Relaxed structures: Pbam Ti9Se2(010) on Pm-3m KHgF3(100)

4 cells of Ti9Se2(010) on 5 of KHgF3(100), with [10-2] along [012]; the film is strained by +4.9% and +2.8% in the plane and −3.5% along its normal. The learned potential PET-MAD placed the film on the substrate, for up to three pairs of terminations. DFT then relaxed up to 6 Å on each side of the interface, with the rest of the substrate held and the rest of the film rigid, and the same atoms of each slab alone.

The interface (75 F, 25 Hg, 25 K, 16 Se and 72 Ti atoms), relaxed in r2SCAN+rVV10:
213
Lattice="4.5102 9.0205 0 -9.0205 4.5102 0 0 0 50.4" pbc="T T F"
F -2.383 2.967 7.536
F -6.893 7.477 7.536
F -2.383 7.477 7.536
F 2.127 7.477 7.536
F -2.383 11.988 7.536
K -4.629 4.198 7.897
K -0.119 4.198 7.897
K -4.629 8.708 7.897
K -0.118 8.708 7.897
K -4.629 13.219 7.897
F -0.188 1.912 9.292
F -4.698 6.422 9.292
F -0.188 6.422 9.292
F -4.698 10.932 9.292
F -0.188 10.932 9.292
Hg -2.447 2.162 9.61
Hg -6.958 6.672 9.61
Hg -2.447 6.672 9.61
Hg 2.063 6.672 9.61
Hg -2.447 11.182 9.61
F -7.265 4.448 10.137
F -2.755 4.448 10.137
F 1.755 4.448 10.137
F -2.755 8.958 10.137
F 1.755 8.958 10.137
F -1.782 2.24 11.782
F -6.292 6.75 11.782
F -1.782 6.75 11.782
F 2.729 6.75 11.782
F -1.782 11.26 11.782
K -4.793 4.516 11.941
K -0.283 4.516 11.941
K -4.793 9.026 11.941
K -0.283 9.026 11.941
K 4.227 9.026 11.941
F -4.51 2.255 14.009
Hg -2.255 2.255 14.009
F 0 2.255 14.009
F -6.765 4.51 14.009
F -2.255 4.51 14.009
F 2.255 4.51 14.009
Hg -6.765 6.765 14.009
F -4.51 6.765 14.009
Hg -2.255 6.765 14.009
F 0 6.765 14.009
Hg 2.255 6.765 14.009
F -2.255 9.021 14.009
F 2.255 9.021 14.009
F -4.51 11.276 14.009
Hg -2.255 11.276 14.009
K 0 0 16.264
F -2.255 2.255 16.264
K -4.51 4.51 16.264
K 0 4.51 16.264
F -6.765 6.765 16.264
F -2.255 6.765 16.264
F 2.255 6.765 16.264
K -4.51 9.021 16.264
K 0 9.021 16.264
F -2.255 11.276 16.264
F -4.51 2.255 18.519
Hg -2.255 2.255 18.519
F 0 2.255 18.519
F -6.765 4.51 18.519
F -2.255 4.51 18.519
F 2.255 4.51 18.519
Hg -6.765 6.765 18.519
F -4.51 6.765 18.519
Hg -2.255 6.765 18.519
F 0 6.765 18.519
Hg 2.255 6.765 18.519
F -2.255 9.021 18.519
F 2.255 9.021 18.519
F -4.51 11.276 18.519
Hg -2.255 11.276 18.519
K 0 0 20.774
F -2.255 2.255 20.774
K -4.51 4.51 20.774
K 0 4.51 20.774
F -6.765 6.765 20.774
F -2.255 6.765 20.774
F 2.255 6.765 20.774
K -4.51 9.021 20.774
K 0 9.021 20.774
F -2.255 11.276 20.774
F -4.51 2.255 23.029
Hg -2.255 2.255 23.029
F 0 2.255 23.029
F -6.765 4.51 23.029
F -2.255 4.51 23.029
F 2.255 4.51 23.029
Hg -6.765 6.765 23.029
F -4.51 6.765 23.029
Hg -2.255 6.765 23.029
F 0 6.765 23.029
Hg 2.255 6.765 23.029
F -2.255 9.021 23.029
F 2.255 9.021 23.029
F -4.51 11.276 23.029
Hg -2.255 11.276 23.029
K -4.444 4.294 24.743
K -4.606 9.134 24.833
K 4.228 9.115 24.882
K 0.221 4.493 25.038
K -0.341 8.723 25.124
F -1.549 11.253 25.148
F -1.716 6.315 25.178
F -6.538 7.31 25.224
F -2.643 2.535 25.311
F 2.052 6.636 25.345
F -4.321 11.444 26.133
F -0.22 2.128 26.515
F -2.798 8.578 26.563
Hg -6.884 6.258 27.191
Hg -2.821 6.293 27.23
Hg -2.287 10.975 27.28
Hg -2.044 3.075 27.596
Hg 2.979 6.583 27.595
F 0.13 7.949 27.612
F 1.014 4.573 27.671
F -5.032 4.248 28.621
F 0.396 10.32 28.712
F -5.7 8.459 28.78
F 2.209 8.882 29.143
Ti 1.616 4.878 29.415
Ti 0.212 8.289 29.412
Ti -3.283 4.667 29.569
Ti -0.975 11.551 29.624
Ti -6.321 5.556 29.742
Se -0.856 5.84 29.676
Se -3.449 12.576 29.724
Se 0.44 2.456 29.767
F -4.424 6.405 29.784
Se -2.214 9.146 29.768
Ti -2.724 1.591 30.229
Ti 2.908 7.348 30.343
Ti -4.906 8.301 30.542
Ti -1.087 3.89 31.314
Ti -2.234 7.181 31.399
Ti -3.49 10.644 31.432
Ti -0.056 0.62 31.454
Ti 0.571 6.457 31.813
Ti -7.245 7.479 31.937
Ti -0.626 9.738 31.933
Ti -6.507 4.01 31.979
Ti -3.869 3.267 32.107
Ti -6.034 9.913 32.379
Ti 1.901 8.728 32.534
Ti -4.867 6.224 32.557
Ti -1.569 2.09 33.31
Ti -3.697 8.638 33.295
Ti -2.43 5.261 33.396
Ti -4.803 12.094 33.402
Ti 0.249 4.38 33.735
Ti -7.691 5.535 33.808
Ti -0.885 7.747 33.754
Ti -2.061 11.1 33.791
Ti -5.141 4.464 34.588
Ti 1.624 6.719 34.588
Ti -6.269 7.847 34.588
Ti 0.497 10.102 34.588
Se 0.162 2.475 35.527
Se -0.965 5.857 35.527
Se -2.093 9.24 35.527
Se -3.22 12.623 35.527
Ti -2.372 3.493 35.671
Ti -3.499 6.876 35.671
Ti 3.266 9.131 35.671
Ti -4.627 10.258 35.671
Ti 1.016 4.619 36.906
Ti -6.877 5.746 36.906
Ti -0.112 8.001 36.906
Ti -1.239 11.384 36.906
Se -4.35 4.729 37.051
Se 2.416 6.984 37.051
Se -5.477 8.112 37.051
Se 1.288 10.367 37.051
Ti -0.633 2.216 37.987
Ti -1.76 5.598 37.987
Ti -2.888 8.981 37.987
Ti -4.015 12.364 37.987
Ti -3.175 3.241 38.79
Ti -4.302 6.623 38.79
Ti 2.463 8.879 38.79
Ti -5.43 10.006 38.79
Ti -5.884 4.218 39.214
Ti 0.881 6.473 39.214
Ti -7.012 7.601 39.214
Ti -0.246 9.856 39.214
Ti -0.397 4.167 40.058
Ti -8.29 5.294 40.058
Ti -1.524 7.549 40.058
Ti -2.652 10.932 40.058
Ti -1.724 1.846 40.655
Ti -2.851 5.229 40.655
Ti -3.979 8.611 40.655
Ti -5.106 11.994 40.655
Ti -4.517 2.801 41.208
Ti 2.248 5.056 41.208
Ti -5.645 6.184 41.208
Ti 1.121 8.439 41.208
Ti 0.811 2.694 41.915
Ti -7.082 3.822 41.915
Ti -0.316 6.077 41.915
Ti -1.444 9.46 41.915
Ti -1.825 3.695 42.614
Ti -2.953 7.077 42.614
Ti 3.813 9.332 42.614
Ti -4.08 10.46 42.614
Se -4.283 4.757 42.892
Se 2.483 7.012 42.892
Se -5.41 8.14 42.892
Se 1.355 10.395 42.892

The strained slab of Pbam Ti9Se2(010) alone (16 Se and 72 Ti atoms), relaxed in r2SCAN+rVV10:
88
Lattice="4.5102 9.0205 0 -9.0205 4.5102 0 0 0 26.88" pbc="T T F"
Se 0.396 2.538 6.745
Se -0.731 5.921 6.745
Se -1.858 9.304 6.745
Se -2.986 12.687 6.745
Ti -5.051 2.602 7.124
Ti 1.715 4.856 7.124
Ti -6.178 5.984 7.124
Ti 0.587 8.239 7.123
Ti -2.393 1.609 7.733
Ti -3.519 4.993 7.732
Ti 3.245 7.246 7.733
Ti -4.645 8.374 7.733
Ti 0.083 0.555 8.485
Ti -1.043 3.938 8.485
Ti -2.169 7.321 8.485
Ti -3.298 10.704 8.485
Ti -6.226 4.091 9.14
Ti 0.54 6.344 9.14
Ti -7.353 7.472 9.14
Ti -0.588 9.729 9.14
Ti -3.776 3.028 9.583
Ti -4.903 6.41 9.582
Ti 1.862 8.665 9.584
Ti -6.03 9.791 9.583
Ti -1.382 1.946 10.397
Ti -2.508 5.329 10.397
Ti -3.635 8.711 10.397
Ti -4.764 12.093 10.397
Ti 0.206 4.355 10.936
Ti -7.688 5.483 10.936
Ti -0.921 7.738 10.936
Ti -2.049 11.121 10.936
Ti -5.188 4.439 11.743
Ti 1.578 6.694 11.743
Ti -6.315 7.821 11.743
Ti 0.45 10.077 11.743
Se 0.116 2.449 12.682
Se -1.012 5.832 12.682
Se -2.139 9.214 12.682
Se -3.267 12.597 12.682
Ti -2.418 3.467 12.825
Ti -3.546 6.85 12.825
Ti 3.22 9.105 12.825
Ti -4.673 10.233 12.825
Ti 0.969 4.593 14.061
Ti -6.924 5.721 14.061
Ti -0.158 7.976 14.061
Ti -1.286 11.358 14.061
Se -4.396 4.703 14.205
Se 2.369 6.958 14.205
Se -5.524 8.086 14.205
Se 1.242 10.341 14.205
Ti -0.679 2.19 15.141
Ti -1.807 5.573 15.141
Ti -2.934 8.956 15.141
Ti -4.062 12.338 15.141
Ti -3.221 3.215 15.944
Ti -4.349 6.598 15.944
Ti 2.417 8.853 15.944
Ti -5.476 9.98 15.944
Ti -5.93 4.192 16.369
Ti 0.835 6.447 16.369
Ti -7.058 7.575 16.369
Ti -0.293 9.83 16.369
Ti -0.443 4.141 17.212
Ti -8.336 5.269 17.212
Ti -1.571 7.524 17.212
Ti -2.698 10.906 17.212
Ti -1.77 1.821 17.81
Ti -2.897 5.203 17.81
Ti -4.025 8.586 17.81
Ti -5.152 11.969 17.81
Ti -4.563 2.775 18.362
Ti 2.202 5.03 18.362
Ti -5.691 6.158 18.362
Ti 1.074 8.413 18.362
Ti 0.765 2.669 19.07
Ti -7.128 3.796 19.07
Ti -0.363 6.051 19.07
Ti -1.49 9.434 19.07
Ti -1.871 3.669 19.769
Ti -2.999 7.052 19.769
Ti 3.767 9.307 19.769
Ti -4.126 10.434 19.769
Se -4.329 4.732 20.047
Se 2.436 6.987 20.047
Se -5.457 8.114 20.047
Se 1.309 10.369 20.047
